Relaxed structures from a DFT study of H at the Σ3 (112)[1-10] symmetric tilt grain boundary in fcc Cu

They can include metastable forms and reference structures, such as a clean host or a free molecule. Learned potentials proposed many of the starting structures, and made any amorphous part.

A periodic cell (Cu232H), relaxed in r2SCAN with the first 20 atoms held:
233
Lattice="5.0567 6.1932 0 -5.0567 6.1932 0 0 0 42.5377" pbc="T T T"
Cu 0 0.061 0.922
Cu -1.264 4.151 0.874
Cu 1.264 4.15 0.874
Cu -2.528 6.254 0.922
Cu 0 6.254 0.922
Cu 2.528 6.254 0.922
Cu -1.264 10.344 0.874
Cu 1.264 10.344 0.874
Cu -2.529 3.63 40.982
Cu 0 3.63 40.982
Cu 2.529 3.63 40.982
Cu 0 9.823 40.982
Cu -3.793 5.758 41.424
Cu -1.264 5.758 41.424
Cu 1.264 5.758 41.424
Cu 3.793 5.758 41.424
Cu -1.264 1.926 42.401
Cu 1.264 1.926 42.401
Cu -1.264 8.119 42.401
Cu 1.264 8.119 42.401
Cu 0.001 2.325 2.023
Cu -2.527 8.518 2.023
Cu 0.001 8.518 2.023
Cu 2.53 8.518 2.023
Cu -3.791 6.57 2.954
Cu -1.263 6.57 2.954
Cu 1.266 6.57 2.954
Cu 3.794 6.57 2.953
Cu -2.526 4.484 3.242
Cu 0.003 4.484 3.242
Cu 2.531 4.484 3.242
Cu 0.003 10.678 3.242
Cu -1.262 2.516 4.207
Cu 1.266 2.516 4.208
Cu -1.262 8.709 4.208
Cu 1.266 8.709 4.208
Cu 0.001 0.459 5.025
Cu -2.527 6.652 5.025
Cu 0.001 6.652 5.025
Cu 2.53 6.653 5.025
Cu -1.264 4.588 5.557
Cu 1.264 4.588 5.557
Cu -1.264 10.781 5.557
Cu 1.265 10.781 5.557
Cu 0 2.549 6.393
Cu -2.528 8.742 6.393
Cu 0 8.742 6.393
Cu 2.529 8.742 6.393
Cu -3.794 6.668 7.152
Cu -1.266 6.668 7.152
Cu 1.263 6.668 7.151
Cu 3.792 6.669 7.152
Cu -2.531 4.606 7.799
Cu -0.003 4.607 7.799
Cu 2.525 4.607 7.799
Cu -0.003 10.8 7.799
Cu -1.267 2.55 8.577
Cu 1.261 2.55 8.576
Cu -1.267 8.743 8.577
Cu 1.261 8.743 8.576
Cu -0.004 0.481 9.314
Cu -2.532 6.674 9.314
Cu -0.004 6.674 9.313
Cu 2.524 6.674 9.313
Cu -1.269 4.611 10.008
Cu 1.259 4.611 10.008
Cu -1.27 10.805 10.008
Cu 1.259 10.805 10.007
Cu -0.005 2.55 10.762
Cu -2.534 8.743 10.762
Cu -0.005 8.743 10.762
Cu 2.523 8.743 10.762
Cu -3.799 6.678 11.49
Cu -1.27 6.677 11.49
Cu 1.258 6.677 11.491
Cu 3.786 6.677 11.49
Cu -2.536 4.612 12.199
Cu -0.007 4.612 12.202
Cu 2.521 4.612 12.202
Cu -0.008 10.805 12.199
Cu -1.274 2.549 12.951
Cu 1.257 2.55 12.953
Cu -1.27 8.742 12.952
Cu 1.256 8.742 12.954
Cu -0.009 0.485 13.669
Cu -2.536 6.678 13.67
Cu -0.008 6.678 13.673
Cu 2.519 6.678 13.673
Cu -1.275 4.612 14.386
Cu 1.255 4.613 14.39
Cu -1.272 10.805 14.386
Cu 1.255 10.805 14.383
Cu -0.014 2.549 15.147
Cu -2.534 8.742 15.148
Cu -0.008 8.742 15.156
Cu 2.517 8.742 15.155
Cu -3.803 6.68 15.844
Cu -1.275 6.681 15.849
Cu 3.781 6.681 15.849
Cu 1.253 6.685 15.854
Cu -2.544 4.612 16.564
Cu -0.016 4.613 16.564
Cu 2.521 4.612 16.564
Cu -0.008 10.805 16.564
Cu 1.251 2.545 17.341
Cu -1.282 2.548 17.364
Cu -1.271 8.742 17.365
Cu 1.252 8.745 17.38
Cu -0.014 0.485 18.014
Cu -2.541 6.679 18.014
Cu -0.015 6.687 18.018
Cu 2.518 6.687 18.018
Cu -1.284 4.599 18.738
Cu 1.251 4.613 18.721
Cu -1.271 10.793 18.739
Cu 1.251 10.801 18.745
Cu -0.051 2.568 19.583
Cu -2.505 8.762 19.583
Cu -0.004 8.741 19.673
Cu 2.506 8.741 19.672
Cu -1.272 6.63 20.148
Cu 1.251 6.617 20.141
Cu 3.773 6.63 20.148
Cu -3.806 6.653 20.156
H 1.25 2.357 20.712
Cu 1.25 4.132 21.14
Cu -1.29 4.168 21.135
Cu -1.267 10.361 21.135
Cu 1.25 10.39 21.127
Cu -2.53 6.049 22.136
Cu -0.006 6.045 22.129
Cu 2.506 6.045 22.129
Cu -0.027 12.242 22.136
Cu 1.25 8.177 22.222
Cu -1.296 1.961 22.3
Cu -1.262 8.155 22.302
Cu 1.249 1.927 22.447
Cu -2.549 3.873 23.326
Cu -0.028 3.881 23.339
Cu 2.526 3.881 23.338
Cu -0.009 10.066 23.326
Cu -3.807 5.908 24.186
Cu -1.277 5.9 24.192
Cu 1.25 5.894 24.191
Cu 3.776 5.9 24.192
Cu -0.007 7.967 24.636
Cu 2.507 7.968 24.635
Cu -0.024 1.778 24.668
Cu -2.532 7.971 24.668
Cu -1.285 3.791 25.522
Cu 1.251 3.79 25.523
Cu -1.27 9.984 25.522
Cu 1.251 9.988 25.515
Cu -2.542 5.857 26.297
Cu -0.013 5.854 26.294
Cu 2.516 5.855 26.294
Cu -0.011 12.051 26.296
Cu -1.279 1.721 26.909
Cu 1.253 1.722 26.917
Cu -1.272 7.915 26.909
Cu 1.253 7.917 26.903
Cu -2.542 3.768 27.704
Cu -0.013 3.767 27.702
Cu 2.519 3.767 27.702
Cu -0.009 9.962 27.704
Cu -3.803 5.833 28.447
Cu -1.274 5.833 28.444
Cu 1.254 5.833 28.442
Cu 3.781 5.833 28.444
Cu -0.01 1.698 29.127
Cu -2.536 7.891 29.127
Cu -0.008 7.891 29.125
Cu 2.519 7.891 29.125
Cu -1.273 3.752 29.885
Cu 1.255 3.752 29.882
Cu -1.273 9.945 29.885
Cu 1.255 9.946 29.887
Cu -2.536 5.813 30.616
Cu -0.008 5.814 30.615
Cu 2.52 5.814 30.615
Cu -0.008 12.007 30.616
Cu -1.272 1.679 31.323
Cu 1.257 1.679 31.322
Cu -1.271 7.872 31.323
Cu 1.257 7.872 31.322
Cu -2.535 3.735 32.07
Cu -0.006 3.736 32.068
Cu 2.521 3.736 32.068
Cu -0.007 9.928 32.07
Cu -3.798 5.794 32.795
Cu -1.27 5.794 32.796
Cu 1.258 5.794 32.795
Cu 3.787 5.794 32.795
Cu -0.005 1.662 33.508
Cu -2.533 7.855 33.508
Cu -0.005 7.854 33.508
Cu 2.523 7.854 33.508
Cu -1.268 3.718 34.26
Cu 1.26 3.719 34.26
Cu -1.269 9.912 34.26
Cu 1.26 9.912 34.26
Cu -2.532 5.777 34.975
Cu -0.003 5.777 34.975
Cu 2.525 5.777 34.975
Cu -0.003 11.97 34.975
Cu -1.267 1.645 35.687
Cu 1.261 1.646 35.688
Cu -1.267 7.839 35.687
Cu 1.261 7.839 35.688
Cu -2.531 3.703 36.462
Cu -0.002 3.703 36.462
Cu 2.526 3.702 36.462
Cu -0.002 9.896 36.462
Cu -1.266 5.756 37.15
Cu 3.791 5.756 37.15
Cu -3.794 5.756 37.15
Cu 1.262 5.756 37.15
Cu -0.001 1.63 37.857
Cu -2.529 7.823 37.857
Cu -0.001 7.824 37.857
Cu 2.528 7.824 37.857
Cu -1.265 3.684 38.685
Cu 1.264 3.683 38.685
Cu -1.265 9.877 38.686
Cu 1.264 9.877 38.685
Cu -2.528 5.733 39.308
Cu 0 5.733 39.308
Cu 2.528 5.733 39.308
Cu 0 11.926 39.308
Cu -1.263 1.613 40.014
Cu 1.266 1.613 40.014
Cu -1.263 7.806 40.014
Cu 1.265 7.806 40.014

A periodic cell (Cu232H), relaxed in r2SCAN with the first 20 atoms held:
233
Lattice="5.0567 6.1932 0 -5.0567 6.1932 0 0 0 42.5377" pbc="T T T"
Cu 0 0.061 0.922
Cu -1.264 4.151 0.874
Cu 1.264 4.15 0.874
Cu -2.528 6.254 0.922
Cu 0 6.254 0.922
Cu 2.528 6.254 0.922
Cu -1.264 10.344 0.874
Cu 1.264 10.344 0.874
Cu -2.529 3.63 40.982
Cu 0 3.63 40.982
Cu 2.529 3.63 40.982
Cu 0 9.823 40.982
Cu -3.793 5.758 41.424
Cu -1.264 5.758 41.424
Cu 1.264 5.758 41.424
Cu 3.793 5.758 41.424
Cu -1.264 1.926 42.401
Cu 1.264 1.926 42.401
Cu -1.264 8.119 42.401
Cu 1.264 8.119 42.401
Cu 0.002 2.329 2.025
Cu -2.527 8.522 2.025
Cu 0.002 8.522 2.024
Cu 2.53 8.522 2.024
Cu -3.791 6.58 2.957
Cu -1.262 6.58 2.958
Cu 1.266 6.58 2.958
Cu 3.794 6.58 2.957
Cu -2.525 4.495 3.237
Cu 0.004 4.495 3.237
Cu 2.532 4.495 3.237
Cu 0.004 10.688 3.237
Cu -1.261 2.534 4.21
Cu 1.267 2.534 4.21
Cu -1.261 8.727 4.21
Cu 1.267 8.727 4.21
Cu 0.002 0.484 5.03
Cu -2.526 6.677 5.03
Cu 0.002 6.677 5.03
Cu 2.531 6.677 5.03
Cu -1.263 4.613 5.556
Cu 1.266 4.613 5.556
Cu -1.263 10.806 5.556
Cu 1.266 10.806 5.556
Cu 0.001 2.578 6.397
Cu -2.527 8.772 6.397
Cu 0.001 8.771 6.397
Cu 2.53 8.771 6.397
Cu -3.792 6.701 7.157
Cu -1.264 6.701 7.157
Cu 1.264 6.701 7.157
Cu 3.793 6.701 7.158
Cu -2.53 4.64 7.802
Cu -0.002 4.64 7.802
Cu 2.527 4.64 7.802
Cu -0.001 10.833 7.802
Cu -1.266 2.587 8.582
Cu 1.263 2.587 8.582
Cu -1.265 8.78 8.583
Cu 1.263 8.78 8.583
Cu -0.002 0.52 9.32
Cu -2.531 6.713 9.32
Cu -0.002 6.713 9.32
Cu 2.526 6.713 9.32
Cu -3.796 4.652 10.012
Cu -1.268 4.652 10.013
Cu 1.261 4.652 10.012
Cu 3.789 4.652 10.013
Cu -0.003 2.593 10.77
Cu -2.532 8.786 10.77
Cu -0.003 8.786 10.77
Cu 2.525 8.786 10.77
Cu -3.797 6.723 11.499
Cu -1.268 6.723 11.499
Cu 1.26 6.723 11.499
Cu 3.788 6.723 11.499
Cu -2.534 4.66 12.206
Cu -0.005 4.66 12.207
Cu 2.523 4.66 12.207
Cu -0.005 10.853 12.206
Cu -1.27 2.599 12.964
Cu 1.258 2.598 12.964
Cu -1.27 8.792 12.964
Cu 1.258 8.792 12.965
Cu -0.007 0.537 13.681
Cu -2.535 6.73 13.682
Cu -0.006 6.73 13.682
Cu 2.522 6.73 13.682
Cu -3.8 4.665 14.392
Cu -1.272 4.666 14.392
Cu 1.257 4.665 14.392
Cu 3.786 4.665 14.392
Cu -0.008 2.604 15.169
Cu -2.536 8.797 15.169
Cu -0.008 8.797 15.17
Cu 2.521 8.797 15.17
Cu -3.801 6.74 15.86
Cu -1.273 6.741 15.861
Cu 1.256 6.74 15.862
Cu 3.784 6.741 15.861
Cu -2.538 4.67 16.567
Cu -0.011 4.671 16.565
Cu 2.521 4.671 16.566
Cu -0.009 10.863 16.568
Cu -1.272 2.612 17.397
Cu 1.254 2.611 17.395
Cu -1.276 8.805 17.397
Cu 1.254 8.805 17.394
Cu -0.011 0.56 18.024
Cu -2.539 6.753 18.024
Cu -0.012 6.756 18.025
Cu 2.519 6.756 18.025
Cu -3.804 4.673 18.73
Cu -1.275 4.677 18.729
Cu 1.253 4.68 18.718
Cu 3.781 4.676 18.73
Cu -0.011 2.654 19.7
Cu -2.54 8.847 19.701
Cu -0.012 8.848 19.695
Cu 2.518 8.848 19.695
Cu -3.804 6.703 20.142
Cu -1.276 6.713 20.147
Cu 1.253 6.726 20.145
Cu 3.782 6.713 20.147
Cu -1.277 4.356 21.12
Cu 1.253 4.382 21.099
Cu 1.253 10.546 21.123
Cu -1.274 10.55 21.12
Cu 1.252 2.136 22.034
Cu -1.292 2.122 22.103
Cu -1.261 8.316 22.102
Cu 1.251 8.317 22.125
Cu -0.01 0.025 22.195
Cu -2.542 6.218 22.194
Cu -0.011 6.214 22.192
Cu 2.514 6.214 22.192
Cu -2.543 3.936 23.288
Cu -0.037 3.948 23.275
Cu 2.54 3.948 23.275
Cu -0.011 10.129 23.288
H 1.252 2.786 23.828
Cu -3.805 5.861 24.23
Cu -1.273 5.874 24.228
Cu 1.251 5.892 24.23
Cu 3.776 5.874 24.228
Cu -0.012 7.974 24.506
Cu 2.516 7.974 24.505
Cu -0.041 1.748 24.551
Cu -2.512 7.941 24.553
Cu -1.291 3.748 25.495
Cu 1.251 3.75 25.507
Cu -1.264 9.942 25.495
Cu 1.251 9.931 25.489
Cu -2.543 5.808 26.306
Cu -0.011 5.797 26.306
Cu 2.516 5.797 26.305
Cu -0.009 12.001 26.306
Cu -1.279 1.672 26.845
Cu -1.27 7.866 26.845
Cu 1.254 7.862 26.839
Cu 1.254 1.669 26.871
Cu -2.542 3.712 27.68
Cu -0.014 3.706 27.679
Cu 2.522 3.706 27.679
Cu -0.006 9.905 27.68
Cu -3.802 5.78 28.442
Cu -1.274 5.781 28.437
Cu 1.255 5.779 28.436
Cu 3.784 5.78 28.437
Cu -0.01 1.647 29.095
Cu -2.533 7.84 29.095
Cu -0.006 7.841 29.084
Cu 2.52 7.842 29.084
Cu -1.272 3.702 29.865
Cu 1.257 3.701 29.865
Cu -1.271 9.895 29.865
Cu 1.257 9.894 29.868
Cu -2.535 5.767 30.604
Cu -0.007 5.768 30.601
Cu 2.522 5.769 30.601
Cu -0.007 11.96 30.604
Cu -1.272 1.635 31.299
Cu 1.259 1.635 31.3
Cu -1.268 7.829 31.298
Cu 1.259 7.829 31.297
Cu -2.534 3.694 32.054
Cu -0.006 3.695 32.053
Cu 2.523 3.695 32.053
Cu -0.006 9.888 32.054
Cu -3.797 5.757 32.783
Cu -1.268 5.758 32.783
Cu 1.259 5.757 32.781
Cu 3.788 5.758 32.783
Cu -0.004 1.628 33.492
Cu -2.532 7.821 33.492
Cu -0.003 7.821 33.492
Cu 2.524 7.821 33.492
Cu -1.267 3.688 34.247
Cu 1.261 3.688 34.246
Cu -1.268 9.881 34.247
Cu 1.261 9.881 34.248
Cu -2.531 5.75 34.965
Cu -0.003 5.749 34.965
Cu 2.525 5.749 34.965
Cu -0.003 11.943 34.965
Cu -1.266 1.621 35.677
Cu 1.262 1.621 35.677
Cu -1.266 7.814 35.677
Cu 1.262 7.814 35.678
Cu -2.53 3.681 36.452
Cu -0.002 3.681 36.453
Cu 2.526 3.681 36.453
Cu -0.002 9.875 36.453
Cu -3.793 5.738 37.144
Cu -1.265 5.739 37.143
Cu 1.263 5.738 37.143
Cu 3.791 5.738 37.143
Cu 0 1.615 37.851
Cu -2.528 7.808 37.851
Cu 0 7.808 37.852
Cu 2.528 7.808 37.852
Cu -1.264 3.673 38.679
Cu 1.264 3.673 38.679
Cu -1.264 9.866 38.679
Cu 1.264 9.866 38.679
Cu -2.528 5.724 39.306
Cu 0 5.724 39.305
Cu 2.529 5.724 39.305
Cu 0 11.917 39.306
Cu -1.262 1.609 40.012
Cu 1.266 1.609 40.012
Cu -1.263 7.802 40.012
Cu 1.266 7.802 40.012

A periodic cell (Cu232H), relaxed in r2SCAN with the first 20 atoms held:
233
Lattice="5.0567 6.1932 0 -5.0567 6.1932 0 0 0 42.5377" pbc="T T T"
Cu 0 0.061 0.922
Cu -1.264 4.151 0.874
Cu 1.264 4.15 0.874
Cu -2.528 6.254 0.922
Cu 0 6.254 0.922
Cu 2.528 6.254 0.922
Cu -1.264 10.344 0.874
Cu 1.264 10.344 0.874
Cu -2.529 3.63 40.982
Cu 0 3.63 40.982
Cu 2.529 3.63 40.982
Cu 0 9.823 40.982
Cu -3.793 5.758 41.424
Cu -1.264 5.758 41.424
Cu 1.264 5.758 41.424
Cu 3.793 5.758 41.424
Cu -1.264 1.926 42.401
Cu 1.264 1.926 42.401
Cu -1.264 8.119 42.401
Cu 1.264 8.119 42.401
Cu 0.001 2.326 2.025
Cu -2.527 8.519 2.025
Cu 0.001 8.519 2.025
Cu 2.53 8.519 2.024
Cu -3.791 6.573 2.955
Cu -1.263 6.573 2.956
Cu 1.266 6.573 2.956
Cu 3.794 6.573 2.956
Cu -2.526 4.487 3.242
Cu 0.003 4.487 3.242
Cu 2.531 4.487 3.242
Cu 0.003 10.68 3.242
Cu -1.262 2.52 4.21
Cu 1.266 2.521 4.21
Cu -1.262 8.714 4.21
Cu 1.267 8.714 4.21
Cu 0.002 0.466 5.029
Cu -2.527 6.659 5.029
Cu 0.001 6.659 5.029
Cu 2.53 6.659 5.028
Cu -1.263 4.595 5.56
Cu 1.265 4.595 5.56
Cu -1.264 10.788 5.56
Cu 1.265 10.788 5.56
Cu 0 2.557 6.397
Cu -2.528 8.75 6.397
Cu 0.001 8.75 6.397
Cu 2.529 8.75 6.397
Cu -3.793 6.678 7.157
Cu -1.265 6.678 7.157
Cu 1.263 6.678 7.156
Cu 3.792 6.678 7.156
Cu -2.531 4.616 7.803
Cu -0.002 4.616 7.804
Cu 2.526 4.616 7.804
Cu -0.003 10.809 7.804
Cu -1.267 2.56 8.582
Cu 1.262 2.56 8.582
Cu -1.267 8.754 8.582
Cu 1.262 8.754 8.582
Cu -0.004 0.492 9.32
Cu -2.532 6.685 9.321
Cu -0.003 6.685 9.32
Cu 2.525 6.685 9.32
Cu -1.269 4.623 10.013
Cu 1.26 4.623 10.014
Cu -1.269 10.816 10.014
Cu 1.259 10.816 10.013
Cu -0.005 2.562 10.769
Cu -2.533 8.755 10.77
Cu -0.005 8.755 10.769
Cu 2.524 8.755 10.77
Cu -3.799 6.691 11.499
Cu -1.269 6.691 11.499
Cu 1.259 6.691 11.499
Cu 3.787 6.691 11.499
Cu -2.535 4.627 12.206
Cu -0.007 4.627 12.207
Cu 2.521 4.627 12.208
Cu -0.007 10.82 12.207
Cu -1.271 2.564 12.963
Cu 1.257 2.564 12.963
Cu -1.271 8.758 12.963
Cu 1.257 8.757 12.963
Cu -0.009 0.501 13.682
Cu -2.537 6.694 13.68
Cu -0.008 6.694 13.682
Cu 2.52 6.694 13.682
Cu -1.274 4.628 14.392
Cu 1.254 4.628 14.393
Cu -1.272 10.822 14.393
Cu 1.256 10.822 14.392
Cu -0.009 2.565 15.167
Cu -2.538 8.759 15.165
Cu -0.01 8.759 15.167
Cu 2.519 8.759 15.165
Cu -3.802 6.7 15.86
Cu -1.275 6.7 15.86
Cu 1.254 6.7 15.861
Cu 3.782 6.701 15.861
Cu -2.54 4.631 16.571
Cu -0.014 4.631 16.567
Cu 2.517 4.631 16.566
Cu -0.008 10.824 16.567
Cu -1.279 2.568 17.386
Cu 1.25 2.569 17.385
Cu -1.274 8.762 17.386
Cu 1.255 8.761 17.386
Cu -0.012 0.516 18.026
Cu -2.541 6.708 18.029
Cu -0.013 6.71 18.026
Cu 2.516 6.71 18.027
Cu -1.278 4.625 18.735
Cu 1.248 4.63 18.727
Cu -1.274 10.823 18.727
Cu 1.252 10.818 18.735
Cu -2.542 8.787 19.636
Cu -0.025 2.588 19.677
Cu -0.002 8.781 19.676
Cu 2.515 8.784 19.693
Cu -3.809 6.666 20.152
Cu -1.276 6.667 20.152
Cu 1.253 6.66 20.15
Cu 3.776 6.659 20.15
Cu -1.282 4.269 21.125
Cu 1.217 4.279 21.12
Cu -1.245 10.471 21.121
Cu 1.253 10.463 21.125
H 2.513 3.105 21.599
Cu 1.22 2.025 22.243
Cu -1.28 2.061 22.173
Cu -2.543 6.126 22.165
Cu -0.009 6.137 22.171
Cu 2.514 6.154 22.175
Cu -1.25 8.218 22.247
Cu 1.25 8.255 22.173
Cu -0.021 12.33 22.171
Cu -2.544 3.906 23.31
Cu -0.034 3.916 23.32
Cu 2.513 3.912 23.328
Cu 0.003 10.11 23.32
Cu -3.804 5.895 24.214
Cu -1.282 5.896 24.214
Cu 1.25 5.881 24.216
Cu 3.777 5.881 24.216
Cu -0.02 1.774 24.572
Cu -2.543 7.963 24.609
Cu -0.009 7.968 24.572
Cu 2.514 7.965 24.564
Cu -1.283 3.766 25.504
Cu 1.246 3.759 25.503
Cu -1.275 9.952 25.503
Cu 1.255 9.959 25.504
Cu -2.542 5.826 26.305
Cu -0.015 5.826 26.301
Cu 2.515 5.822 26.302
Cu -0.012 12.019 26.301
Cu -1.277 1.693 26.864
Cu 1.25 1.692 26.879
Cu -1.274 7.885 26.879
Cu 1.254 7.886 26.864
Cu -2.54 3.733 27.69
Cu -0.013 3.734 27.687
Cu 2.517 3.733 27.689
Cu -0.011 9.927 27.687
Cu -3.803 5.801 28.442
Cu -1.275 5.801 28.442
Cu 1.252 5.802 28.438
Cu 3.783 5.802 28.438
Cu -0.011 1.668 29.102
Cu -2.538 7.861 29.105
Cu -0.007 7.861 29.103
Cu 2.519 7.861 29.099
Cu -1.273 3.721 29.873
Cu 1.254 3.722 29.872
Cu -1.273 9.916 29.872
Cu 1.255 9.915 29.873
Cu -2.537 5.786 30.608
Cu -0.008 5.787 30.608
Cu 2.52 5.786 30.605
Cu -0.009 11.98 30.608
Cu -1.272 1.653 31.307
Cu 1.257 1.653 31.308
Cu -1.271 7.846 31.307
Cu 1.258 7.846 31.307
Cu -2.535 3.711 32.059
Cu -0.007 3.712 32.059
Cu 2.522 3.712 32.058
Cu -0.007 9.905 32.059
Cu -3.799 5.773 32.788
Cu -1.27 5.773 32.788
Cu 1.259 5.772 32.787
Cu 3.786 5.773 32.787
Cu -0.005 1.642 33.498
Cu -2.533 7.835 33.498
Cu -0.005 7.835 33.498
Cu 2.523 7.835 33.498
Cu -1.269 3.701 34.252
Cu 1.26 3.7 34.252
Cu -1.269 9.894 34.252
Cu 1.26 9.894 34.252
Cu -2.532 5.761 34.969
Cu -0.003 5.761 34.968
Cu 2.525 5.761 34.968
Cu -0.004 11.954 34.968
Cu -1.267 1.631 35.681
Cu 1.261 1.631 35.681
Cu -1.267 7.824 35.681
Cu 1.261 7.824 35.681
Cu -2.531 3.69 36.456
Cu -0.003 3.69 36.456
Cu 2.526 3.69 36.456
Cu -0.002 9.883 36.456
Cu -3.794 5.746 37.146
Cu -1.266 5.746 37.146
Cu 1.262 5.746 37.145
Cu 3.791 5.746 37.146
Cu -0.001 1.621 37.853
Cu -2.529 7.815 37.853
Cu -0.001 7.815 37.853
Cu 2.528 7.815 37.853
Cu -1.265 3.677 38.682
Cu 1.264 3.677 38.681
Cu -1.264 9.871 38.681
Cu 1.264 9.871 38.681
Cu -2.528 5.728 39.306
Cu 0 5.728 39.306
Cu 2.528 5.728 39.306
Cu 0 11.921 39.306
Cu -1.263 1.61 40.013
Cu 1.266 1.61 40.013
Cu -1.263 7.804 40.013
Cu 1.265 7.803 40.013
